Relaxed structures from a DFT study of F on O's site in HfZrO4 (Pc)

They can include metastable forms and reference structures, such as a clean host or a free molecule. Learned potentials proposed many of the starting structures, and made any amorphous part.

A periodic cell (FHf24O95Zr24, net moment 1 μB), relaxed in DD-r2SCAN (20.5% exact exchange):
144
Lattice="-5.2573 -10.0683 5.0593 -5.2122 5.0342 -10.1186 5.2723 -5.0342 -10.1186" pbc="T T T"
Zr -0.105 -1.179 -17.708
O -1.351 -4.849 -16.439
O -1.346 0.198 -16.43
O -0.685 -2.179 -15.912
Hf -2.393 -6.195 -15.17
Hf 0.22 -3.847 -15.188
Hf -2.405 -1.16 -15.175
O -3.79 -5.216 -13.916
O -1.182 -4.808 -13.919
O -3.789 -0.181 -13.913
O -1.159 0.193 -13.92
O 0.757 -2.773 -13.479
O -4.518 -7.895 -13.38
O -1.888 -7.179 -13.374
O -4.519 -2.873 -13.359
O -1.905 -2.147 -13.365
Zr -2.746 -8.865 -12.67
Zr -0.121 -1.177 -12.655
Zr -5.361 -6.206 -12.644
Zr -0.12 -6.185 -12.641
Zr 2.366 -3.956 -12.553
Zr -2.738 -3.849 -12.643
Zr -2.743 1.186 -12.643
O -3.985 -10.247 -11.387
O -1.382 -9.868 -11.393
O -3.985 -5.221 -11.375
O -1.361 -4.858 -11.374
O -3.983 -0.192 -11.38
O -1.362 0.196 -11.377
O 1.288 -5.37 -11.278
O 3.912 -4.873 -11.345
O -0.692 -2.197 -10.853
O -3.316 -7.882 -10.843
O -5.931 -7.205 -10.826
O -0.696 -7.237 -10.818
O -3.308 -2.857 -10.823
O 1.914 -2.861 -10.804
O -5.931 -2.186 -10.824
O -3.297 2.175 -10.823
Hf -2.457 -11.185 -10.199
Hf -5.045 -8.879 -10.115
Hf 0.205 -8.898 -10.105
Hf -2.415 -6.211 -10.116
Hf 2.844 -6.223 -10.103
Hf -5.039 -3.866 -10.116
Hf 0.206 -3.882 -10.117
Hf -2.412 -1.174 -10.127
Hf -5.037 1.16 -10.123
O -3.768 -10.228 -8.873
O -1.167 -9.962 -8.861
O -3.801 -5.225 -8.853
O -1.183 -4.858 -8.855
O -6.427 -4.844 -8.86
O -3.799 -0.196 -8.865
O -6.415 0.184 -8.859
O -1.179 0.183 -8.867
O 1.447 -5.225 -8.823
O 4.065 -4.846 -8.845
F -1.937 -12.227 -8.311
O -4.531 -7.902 -8.303
O 0.704 -7.923 -8.286
O -7.152 -7.187 -8.304
O -1.899 -7.213 -8.314
O 3.34 -7.193 -8.291
O -4.536 -2.878 -8.303
O 0.706 -2.875 -8.304
O -7.162 -2.16 -8.302
O -1.91 -2.165 -8.316
O -4.53 2.164 -8.321
Zr -2.75 -8.884 -7.579
Zr 2.504 -8.876 -7.581
Zr -5.378 -6.203 -7.582
Zr -0.128 -6.207 -7.58
Zr -8.004 -3.854 -7.585
Zr -2.757 -3.853 -7.581
Zr 2.484 -3.853 -7.578
Zr -5.373 -1.179 -7.585
Zr -0.138 -1.184 -7.587
Zr -2.757 1.177 -7.603
Zr -0.053 -11.209 -7.546
O -3.993 -10.267 -6.322
O 1.25 -10.24 -6.303
O -1.371 -9.883 -6.323
O -9.235 -5.223 -6.321
O -4.004 -5.219 -6.308
O 1.238 -5.218 -6.301
O -6.627 -4.836 -6.319
O -1.384 -4.849 -6.317
O -3.998 -0.172 -6.329
O -1.383 0.194 -6.33
O -0.723 -12.254 -5.806
O -3.32 -7.892 -5.767
O 1.919 -7.881 -5.761
O -5.938 -7.208 -5.764
O -0.705 -7.209 -5.762
O -8.583 -2.83 -5.785
O -3.324 -2.849 -5.767
O 1.919 -2.848 -5.764
O -5.942 -2.176 -5.763
O -0.707 -2.181 -5.774
O -3.319 2.201 -5.801
Hf 0.175 -13.941 -5.074
Hf -5.057 -8.901 -5.064
Hf -7.675 -6.201 -5.061
Hf -2.439 -6.198 -5.053
Hf -2.436 -1.157 -5.056
Hf -2.433 -11.235 -5.049
Hf 0.185 -8.877 -5.042
Hf -5.049 -3.854 -5.044
Hf 0.183 -3.856 -5.05
O -3.819 -10.252 -3.801
O -1.2 -9.883 -3.804
O -9.06 -5.21 -3.808
O -3.82 -5.227 -3.788
O -6.441 -4.844 -3.803
O -1.2 -4.847 -3.799
O -3.878 -0.245 -3.818
O -1.217 0.176 -3.816
O -1.922 -12.229 -3.253
O -4.554 -7.909 -3.244
O -7.168 -7.185 -3.243
O -1.927 -7.199 -3.246
O -4.551 -2.886 -3.221
O 0.698 -2.865 -3.248
O -1.933 -2.163 -3.244
Zr -2.779 -8.887 -2.521
Zr -5.393 -6.214 -2.526
Zr -0.154 -6.207 -2.525
Zr -2.78 -3.849 -2.51
Zr -0.167 -1.164 -2.53
O -4.022 -10.259 -1.259
O -1.4 -9.878 -1.26
O -1.396 -4.865 -1.261
O -4.032 -5.239 -1.243
O -3.349 -7.89 -0.705
O -5.986 -7.205 -0.681
O -3.311 -2.912 -0.661
O -0.714 -2.208 -0.722
Hf -2.456 -11.23 0.004
Hf -5.091 -8.905 -0.003
Hf -2.449 -6.209 0.001
O -3.841 -10.237 1.257
O -3.809 -5.221 1.281
O -4.612 -7.896 1.814

A periodic cell (FHf24O95Zr24, charge -1), relaxed in DD-r2SCAN (20.5% exact exchange):
144
Lattice="-5.2573 -10.0683 5.0593 -5.2122 5.0342 -10.1186 5.2723 -5.0342 -10.1186" pbc="T T T"
Zr -0.094 -1.179 -17.719
O -1.34 -4.857 -16.464
O -1.35 0.197 -16.44
O -0.698 -2.205 -15.96
Hf -2.387 -6.195 -15.178
Hf 0.25 -3.849 -15.248
Hf -2.368 -1.151 -15.17
O -1.185 -4.794 -13.957
O -3.79 -5.23 -13.911
O -3.773 -0.196 -13.917
O -1.142 0.144 -13.913
O 1.083 -2.55 -13.809
O -4.519 -7.907 -13.376
O -1.89 -7.181 -13.383
O -4.497 -2.866 -13.354
O -1.829 -2.204 -13.352
Zr -2.709 1.161 -12.652
Zr -2.74 -8.87 -12.641
Zr -5.357 -6.224 -12.628
Zr -0.14 -6.144 -12.641
Zr -2.744 -3.878 -12.645
Zr 2.234 -3.894 -12.523
Zr -0.077 -1.388 -12.536
O -4.012 -10.265 -11.356
O -1.43 -9.91 -11.354
O -4.004 -5.214 -11.368
O -1.414 -4.909 -11.365
O 3.884 -4.832 -11.387
O -3.984 -0.191 -11.394
O -1.351 0.178 -11.38
O 1.337 -5.42 -11.306
O -3.332 -7.875 -10.857
O -0.701 -7.253 -10.821
O -5.924 -7.204 -10.803
O -3.296 -2.859 -10.824
O -5.927 -2.179 -10.826
O -3.286 2.167 -10.833
O 1.983 -2.848 -10.733
O -0.688 -2.126 -10.676
Hf 0.212 -3.89 -10.202
Hf -5.043 1.17 -10.151
Hf -2.54 -11.264 -10.132
Hf -5.05 -8.9 -10.07
Hf 0.181 -8.91 -10.088
Hf -2.434 -6.227 -10.098
Hf 2.857 -6.222 -10.118
Hf -5.044 -3.863 -10.115
Hf -2.432 -1.162 -10.114
O -3.714 -10.128 -8.865
O -6.431 -4.84 -8.853
O -1.197 -4.845 -8.869
O 4.066 -4.847 -8.864
O -3.827 -0.197 -8.881
O -6.418 0.191 -8.877
O -1.18 0.189 -8.876
O -1.142 -9.991 -8.833
O -3.809 -5.22 -8.849
O 1.439 -5.229 -8.85
O -4.535 2.175 -8.382
O -4.52 -7.87 -8.288
O 0.7 -7.922 -8.271
O -7.146 -7.198 -8.309
O -1.886 -7.213 -8.313
O 3.342 -7.186 -8.303
O -4.539 -2.88 -8.305
O 0.708 -2.879 -8.287
O -7.158 -2.163 -8.314
O -1.949 -2.13 -8.26
F -1.85 -12.261 -8.208
Zr -2.747 1.163 -7.656
Zr -2.731 -8.881 -7.561
Zr 2.509 -8.859 -7.582
Zr -5.378 -6.197 -7.577
Zr -0.125 -6.182 -7.596
Zr -8.003 -3.858 -7.587
Zr -2.751 -3.851 -7.583
Zr 2.467 -3.855 -7.595
Zr -5.384 -1.182 -7.604
Zr -0.139 -1.196 -7.6
Zr -0.023 -11.212 -7.532
O -3.963 -10.284 -6.314
O 1.273 -10.227 -6.294
O -1.341 -9.865 -6.304
O -9.244 -5.223 -6.321
O -4.001 -5.217 -6.3
O 1.247 -5.221 -6.308
O -6.63 -4.835 -6.306
O -1.378 -4.844 -6.321
O -3.993 -0.193 -6.342
O -1.388 0.19 -6.347
O -3.328 2.2 -5.978
O -0.678 -12.219 -5.756
O -5.936 -7.214 -5.772
O -0.699 -7.197 -5.755
O -3.32 -2.857 -5.75
O 1.924 -2.856 -5.76
O -8.577 -2.828 -5.797
O -5.941 -2.179 -5.773
O -0.705 -2.177 -5.76
O -3.316 -7.891 -5.746
O 1.932 -7.879 -5.745
Hf 0.173 -13.935 -5.078
Hf -5.055 -8.913 -5.079
Hf -7.674 -6.207 -5.061
Hf -2.43 -1.154 -5.064
Hf -2.401 -11.208 -5.023
Hf 0.196 -8.865 -5.042
Hf -2.437 -6.19 -5.047
Hf 0.194 -3.853 -5.048
Hf -5.048 -3.849 -5.029
O -3.817 -10.245 -3.796
O -1.187 -9.868 -3.782
O -9.049 -5.207 -3.799
O -3.819 -5.219 -3.774
O -6.433 -4.844 -3.781
O -1.196 -4.843 -3.803
O -3.897 -0.183 -3.816
O -1.208 0.169 -3.845
O -7.155 -7.198 -3.279
O -1.92 -12.213 -3.216
O -4.561 -7.908 -3.236
O -1.922 -7.196 -3.243
O -4.55 -2.856 -3.224
O 0.7 -2.868 -3.247
O -1.944 -2.153 -3.246
Zr -0.174 -1.149 -2.55
Zr -2.784 -8.884 -2.516
Zr -5.418 -6.225 -2.498
Zr -0.155 -6.204 -2.532
Zr -2.797 -3.832 -2.503
O -4.024 -10.264 -1.26
O -1.403 -4.864 -1.274
O -1.407 -9.874 -1.248
O -4.054 -5.237 -1.232
O -3.353 -7.88 -0.711
O -6.015 -7.225 -0.653
O -0.716 -2.193 -0.747
O -3.307 -2.932 -0.639
Hf -2.451 -11.239 0.002
Hf -5.096 -8.913 -0.009
Hf -2.454 -6.199 -0.004
O -3.835 -10.243 1.258
O -3.796 -5.219 1.291
O -4.588 -7.901 1.813

A periodic cell (FHf24O95Zr24, charge +1), relaxed in r2SCAN:
144
Lattice="-5.2808 -10.1022 5.078 -5.2348 5.0511 -10.1561 5.2962 -5.0511 -10.1561" pbc="T T T"
Zr -0.094 -1.19 -17.754
O -1.356 -4.86 -16.497
O -1.363 0.187 -16.491
O -0.674 -2.195 -15.944
Hf -2.404 -6.217 -15.234
Hf 0.216 -3.886 -15.238
Hf -2.416 -1.172 -15.231
O -3.795 -5.24 -13.971
O -1.168 -4.861 -13.971
O -3.803 -0.189 -13.965
O -1.169 0.191 -13.966
O -4.528 -7.929 -13.41
O -1.889 -7.222 -13.417
O -4.534 -2.886 -13.419
O 0.729 -2.892 -13.414
O -1.907 -2.169 -13.417
Zr -2.751 -8.917 -12.687
Zr -5.382 -6.225 -12.692
Zr -0.113 -6.239 -12.703
Zr -2.745 -3.873 -12.69
Zr 2.509 -3.872 -12.7
Zr -0.126 -1.187 -12.691
Zr -2.754 1.184 -12.69
O -4.015 -10.292 -11.405
O -1.401 -9.929 -11.395
O 1.302 -5.286 -11.398
O -3.999 -5.241 -11.414
O -1.353 -4.877 -11.417
O 3.93 -4.815 -11.409
O -4.019 -0.182 -11.412
O -1.384 0.183 -11.411
O -3.308 -7.914 -10.857
O -0.641 -7.263 -10.867
O -5.955 -7.241 -10.868
O -3.322 -2.861 -10.869
O 1.952 -2.875 -10.862
O -5.952 -2.179 -10.861
O -0.689 -2.199 -10.862
O -3.336 2.2 -10.863
Hf -5.064 -8.925 -10.152
Hf -2.416 -6.228 -10.152
Hf -5.055 -3.876 -10.155
Hf 0.213 -3.878 -10.154
Hf -2.432 -1.178 -10.153
Hf -5.065 1.184 -10.157
Hf -2.453 -11.299 -10.148
Hf 0.11 -8.983 -10.114
Hf 2.911 -6.096 -10.111
O -3.82 -10.298 -8.883
O -1.197 -9.931 -8.875
O -3.801 -5.243 -8.895
O 1.468 -5.217 -8.872
O -6.442 -4.861 -8.886
O -1.168 -4.87 -8.891
O 4.093 -4.845 -8.89
O -3.823 -0.189 -8.894
O -6.455 0.198 -8.896
O -1.187 0.189 -8.887
O 0.73 -7.925 -8.382
O 3.351 -7.21 -8.355
O -1.92 -12.277 -8.328
O -4.554 -7.936 -8.337
O -7.19 -7.215 -8.337
O -1.905 -7.236 -8.347
O -4.552 -2.887 -8.332
O 0.708 -2.877 -8.337
O -7.189 -2.162 -8.343
O -1.925 -2.164 -8.331
O -4.553 2.167 -8.337
Zr -0.13 -11.306 -7.594
Zr -2.782 -8.923 -7.607
Zr 2.498 -8.912 -7.615
Zr -5.399 -6.236 -7.612
Zr -0.122 -6.235 -7.616
Zr -8.022 -3.873 -7.616
Zr -2.763 -3.87 -7.612
Zr 2.496 -3.839 -7.586
Zr -5.399 -1.181 -7.622
Zr -0.135 -1.177 -7.611
Zr -2.767 1.173 -7.619
O -4.031 -10.298 -6.331
O 1.247 -10.286 -6.341
O -1.395 -9.915 -6.335
O -9.276 -5.243 -6.333
O -4.025 -5.241 -6.341
O 1.239 -5.234 -6.329
O -6.651 -4.858 -6.326
O -1.387 -4.87 -6.342
O -4.018 -0.198 -6.338
O -1.388 0.196 -6.33
O -0.691 -12.275 -5.766
O -3.346 -7.919 -5.794
O 1.923 -7.903 -5.804
O -0.703 -7.252 -5.801
O -5.976 -7.247 -5.789
O -8.592 -2.853 -5.792
O -3.327 -2.878 -5.762
O 1.924 -2.851 -5.779
O -5.959 -2.187 -5.782
O -0.705 -2.188 -5.783
O -3.341 2.18 -5.789
Hf 0.226 -13.958 -5.079
Hf -2.448 -11.274 -5.074
Hf -5.087 -8.934 -5.075
Hf 0.189 -8.935 -5.079
Hf -7.704 -6.226 -5.07
Hf -2.439 -6.248 -5.104
Hf -5.081 -3.879 -5.078
Hf 0.192 -3.873 -5.081
Hf -2.443 -1.177 -5.076
O -3.831 -10.288 -3.81
O -1.198 -9.908 -3.811
O -3.827 -5.269 -3.833
O -9.09 -5.236 -3.806
O -6.451 -4.864 -3.795
O -1.204 -4.865 -3.826
O -3.836 -0.197 -3.812
O -1.198 0.177 -3.807
O -1.937 -12.258 -3.252
O -4.573 -7.935 -3.26
O -1.933 -7.213 -3.266
O 0.689 -2.887 -3.256
O -7.198 -7.218 -3.248
O -4.541 -2.901 -3.228
O -1.942 -2.173 -3.24
Zr -2.748 -3.933 -2.636
Zr -2.784 -8.915 -2.539
Zr -5.415 -6.242 -2.522
Zr -0.14 -6.247 -2.533
Zr -0.142 -1.184 -2.534
O -4.034 -10.282 -1.254
O -1.401 -9.9 -1.254
O -4.045 -5.144 -1.266
O -1.428 -4.841 -1.267
O -3.368 -7.881 -0.725
O -5.98 -7.229 -0.692
F -3.317 -2.835 -0.672
O -0.76 -2.181 -0.704
Hf -2.452 -11.265 0.003
Hf -5.093 -8.93 0.004
Hf -2.459 -6.219 0.002
O -3.842 -10.288 1.266
O -3.857 -5.236 1.257
O -4.583 -7.944 1.827

A periodic cell (FHf24O95Zr24, net moment 1 μB), relaxed in r2SCAN:
144
Lattice="-5.2808 -10.1022 5.078 -5.2348 5.0511 -10.1561 5.2962 -5.0511 -10.1561" pbc="T T T"
Zr -0.102 -1.183 -17.777
O -1.356 -4.864 -16.497
O -1.353 0.196 -16.49
O -0.683 -2.189 -15.964
Hf -2.399 -6.215 -15.227
Hf 0.223 -3.861 -15.244
Hf -2.413 -1.164 -15.232
O -3.805 -5.238 -13.967
O -1.189 -4.819 -13.974
O -3.802 -0.184 -13.966
O -1.162 0.197 -13.973
O 0.752 -2.824 -13.491
O -4.543 -7.926 -13.429
O -1.903 -7.2 -13.425
O -4.543 -2.884 -13.409
O -1.917 -2.15 -13.414
Zr -2.756 -8.895 -12.721
Zr -5.384 -6.226 -12.696
Zr -0.125 -6.202 -12.685
Zr -2.75 -3.862 -12.694
Zr -0.119 -1.183 -12.702
Zr -2.752 1.188 -12.693
Zr 2.383 -3.996 -12.621
O -4.003 -10.282 -11.426
O -1.387 -9.896 -11.434
O -4.007 -5.24 -11.414
O -1.371 -4.868 -11.41
O 3.921 -4.882 -11.396
O -4.003 -0.193 -11.419
O -1.369 0.194 -11.417
O 1.3 -5.364 -11.33
O -3.329 -7.907 -10.879
O -5.959 -7.235 -10.866
O -3.323 -2.863 -10.861
O 1.923 -2.87 -10.869
O -5.958 -2.196 -10.864
O -0.695 -2.207 -10.886
O -3.312 2.185 -10.861
O -0.697 -7.259 -10.847
Hf -2.462 -11.218 -10.241
Hf -5.066 -8.91 -10.155
Hf -2.425 -6.232 -10.155
Hf -5.06 -3.878 -10.157
Hf -2.422 -1.178 -10.166
Hf -5.057 1.165 -10.164
Hf 0.207 -8.926 -10.143
Hf 2.859 -6.24 -10.141
Hf 0.206 -3.887 -10.149
O -3.782 -10.278 -8.904
O -1.169 -9.999 -8.895
O -3.814 -5.247 -8.885
O 1.458 -5.244 -8.859
O -6.452 -4.858 -8.893
O -1.183 -4.871 -8.886
O 4.088 -4.86 -8.883
O -3.811 -0.198 -8.897
O -6.438 0.189 -8.892
O -1.181 0.189 -8.898
F -1.957 -12.277 -8.328
O 0.703 -7.954 -8.315
O -4.556 -7.935 -8.335
O -7.188 -7.208 -8.336
O -1.913 -7.236 -8.343
O 3.351 -7.213 -8.323
O -4.558 -2.889 -8.337
O 0.709 -2.885 -8.339
O -7.196 -2.165 -8.335
O -1.919 -2.169 -8.346
O -4.553 2.169 -8.35
Zr -0.05 -11.247 -7.574
Zr -2.764 -8.917 -7.608
Zr 2.517 -8.907 -7.61
Zr -5.401 -6.225 -7.612
Zr -0.128 -6.229 -7.61
Zr -8.037 -3.866 -7.614
Zr -2.769 -3.867 -7.614
Zr 2.498 -3.866 -7.607
Zr -5.395 -1.183 -7.617
Zr -0.136 -1.184 -7.618
Zr -2.768 1.183 -7.631
O -4.014 -10.303 -6.34
O 1.255 -10.274 -6.323
O -1.38 -9.918 -6.344
O -9.28 -5.241 -6.341
O -4.025 -5.236 -6.328
O 1.241 -5.237 -6.323
O -6.66 -4.854 -6.341
O -1.393 -4.864 -6.338
O -4.018 -0.171 -6.349
O -1.389 0.197 -6.348
O -0.722 -12.298 -5.823
O -3.335 -7.916 -5.787
O 1.929 -7.906 -5.779
O -5.965 -7.237 -5.784
O -0.707 -7.236 -5.781
O -3.337 -2.854 -5.792
O 1.928 -2.856 -5.785
O -8.619 -2.837 -5.803
O -5.969 -2.187 -5.787
O -0.706 -2.189 -5.792
O -3.334 2.211 -5.808
Hf 0.18 -13.986 -5.094
Hf -2.445 -11.28 -5.076
Hf -5.077 -8.932 -5.085
Hf 0.187 -8.907 -5.063
Hf -7.707 -6.222 -5.082
Hf -2.449 -6.218 -5.074
Hf -5.068 -3.863 -5.063
Hf 0.185 -3.872 -5.071
Hf -2.441 -1.162 -5.084
O -3.832 -10.291 -3.815
O -1.203 -9.914 -3.819
O -3.834 -5.252 -3.801
O -9.096 -5.231 -3.822
O -6.465 -4.858 -3.818
O -1.203 -4.859 -3.814
O -3.883 -0.262 -3.835
O -1.228 0.197 -3.822
O -1.936 -12.271 -3.27
O -4.579 -7.94 -3.255
O -7.204 -7.204 -3.252
O -1.939 -7.221 -3.26
O 0.699 -2.878 -3.26
O -1.94 -2.161 -3.257
O -4.569 -2.899 -3.241
Zr -2.79 -8.918 -2.535
Zr -5.413 -6.232 -2.539
Zr -0.156 -6.225 -2.538
Zr -2.797 -3.857 -2.523
Zr -0.162 -1.171 -2.543
O -4.042 -10.293 -1.26
O -1.41 -9.912 -1.262
O -1.403 -4.877 -1.263
O -4.052 -5.254 -1.242
O -3.365 -7.911 -0.706
O -6.012 -7.23 -0.68
O -3.33 -2.909 -0.665
O -0.714 -2.212 -0.721
Hf -2.466 -11.268 0.001
Hf -5.111 -8.93 -0.006
Hf -2.457 -6.227 -0.003
O -3.858 -10.274 1.262
O -3.82 -5.24 1.287
O -4.634 -7.923 1.82

A periodic cell (FHf24O95Zr24, charge -1), relaxed in r2SCAN:
144
Lattice="-5.2808 -10.1022 5.078 -5.2348 5.0511 -10.1561 5.2962 -5.0511 -10.1561" pbc="T T T"
Zr -0.091 -1.184 -17.784
O -1.35 -4.875 -16.523
O -1.358 0.199 -16.491
O -0.699 -2.213 -16.015
Hf 0.253 -3.86 -15.305
Hf -2.394 -6.214 -15.234
Hf -2.379 -1.158 -15.227
O -3.803 -5.249 -13.961
O -1.187 -4.796 -14.009
O -3.784 -0.196 -13.967
O -1.136 0.143 -13.957
O 1.042 -2.59 -13.834
O -4.541 -7.933 -13.427
O -1.899 -7.198 -13.433
O -4.523 -2.88 -13.404
O -1.852 -2.2 -13.4
Zr -2.748 -8.894 -12.695
Zr -5.381 -6.243 -12.681
Zr -0.135 -6.149 -12.684
Zr -2.754 -3.888 -12.693
Zr -2.722 1.168 -12.699
Zr 2.26 -3.933 -12.576
Zr -0.085 -1.365 -12.598
O -4.03 -10.298 -11.397
O -1.436 -9.939 -11.397
O -4.024 -5.235 -11.407
O -1.422 -4.922 -11.395
O 3.908 -4.849 -11.421
O -4.003 -0.192 -11.433
O -1.361 0.188 -11.413
O 1.354 -5.451 -11.33
O -3.345 -7.902 -10.893
O -0.703 -7.278 -10.851
O -3.314 -2.867 -10.861
O -5.955 -2.191 -10.865
O -3.302 2.18 -10.872
O -5.953 -7.235 -10.847
O 1.964 -2.841 -10.819
O -0.697 -2.15 -10.742
Hf -2.536 -11.29 -10.183
Hf 2.88 -6.247 -10.151
Hf -5.064 -3.876 -10.155
Hf 0.214 -3.914 -10.239
Hf -2.436 -1.168 -10.155
Hf -5.062 1.171 -10.189
Hf -5.071 -8.93 -10.114
Hf 0.187 -8.936 -10.127
Hf -2.444 -6.252 -10.135
O -3.731 -10.18 -8.895
O -1.144 -10.019 -8.869
O -3.821 -5.241 -8.88
O 1.452 -5.247 -8.876
O -6.454 -4.856 -8.886
O -1.195 -4.861 -8.896
O 4.091 -4.862 -8.892
O -3.836 -0.2 -8.914
O -6.441 0.193 -8.909
O -1.177 0.19 -8.905
O -4.556 2.179 -8.408
F -1.876 -12.302 -8.261
O 0.7 -7.951 -8.301
O -4.545 -7.901 -8.322
O -7.18 -7.221 -8.343
O -1.901 -7.234 -8.339
O 3.355 -7.209 -8.328
O -4.56 -2.892 -8.337
O 0.716 -2.884 -8.337
O -7.192 -2.169 -8.346
O -1.953 -2.14 -8.3
Zr -2.756 1.168 -7.683
Zr -0.028 -11.251 -7.564
Zr -2.746 -8.911 -7.591
Zr 2.521 -8.893 -7.611
Zr -5.399 -6.216 -7.606
Zr -0.124 -6.205 -7.623
Zr -8.036 -3.869 -7.616
Zr -2.761 -3.865 -7.614
Zr 2.48 -3.867 -7.621
Zr -5.404 -1.186 -7.634
Zr -0.134 -1.202 -7.63
O -4.01 -0.193 -6.365
O -1.395 0.192 -6.363
O -3.993 -10.306 -6.333
O 1.271 -10.263 -6.314
O -1.357 -9.901 -6.326
O -9.286 -5.241 -6.34
O -4.022 -5.233 -6.318
O 1.249 -5.239 -6.325
O -1.387 -4.861 -6.339
O -6.662 -4.85 -6.327
O -3.335 2.211 -5.984
O -0.691 -12.27 -5.784
O -3.332 -7.911 -5.767
O 1.94 -7.904 -5.763
O -5.962 -7.237 -5.791
O -0.702 -7.226 -5.773
O -3.332 -2.862 -5.773
O 1.929 -2.859 -5.785
O -8.616 -2.833 -5.814
O -5.967 -2.188 -5.792
O -0.707 -2.189 -5.782
Hf 0.178 -13.982 -5.098
Hf -2.418 -11.25 -5.051
Hf -5.077 -8.938 -5.096
Hf 0.197 -8.896 -5.062
Hf -7.706 -6.226 -5.082
Hf -2.447 -6.21 -5.067
Hf 0.195 -3.867 -5.067
Hf -2.439 -1.158 -5.086
Hf -5.065 -3.856 -5.046
O -1.215 0.176 -3.852
O -3.827 -10.281 -3.809
O -1.191 -9.903 -3.799
O -9.083 -5.226 -3.812
O -3.83 -5.241 -3.786
O -6.456 -4.856 -3.796
O -1.196 -4.857 -3.815
O -3.906 -0.198 -3.836
O -7.189 -7.219 -3.291
O -1.934 -7.219 -3.256
O 0.702 -2.879 -3.261
O -1.949 -2.158 -3.259
O -1.931 -12.26 -3.244
O -4.583 -7.936 -3.248
O -4.567 -2.867 -3.237
Zr -0.17 -1.154 -2.561
Zr -2.795 -8.914 -2.528
Zr -5.436 -6.243 -2.513
Zr -0.155 -6.224 -2.543
Zr -2.811 -3.841 -2.512
O -4.045 -10.298 -1.261
O -1.416 -9.909 -1.251
O -1.41 -4.882 -1.275
O -4.073 -5.256 -1.233
O -3.368 -7.906 -0.71
O -6.034 -7.248 -0.658
O -0.716 -2.206 -0.748
O -3.316 -2.944 -0.634
Hf -2.461 -11.276 0
Hf -5.119 -8.941 -0.01
Hf -2.463 -6.221 -0.007
O -3.849 -10.279 1.263
O -3.809 -5.242 1.298
O -4.616 -7.93 1.82
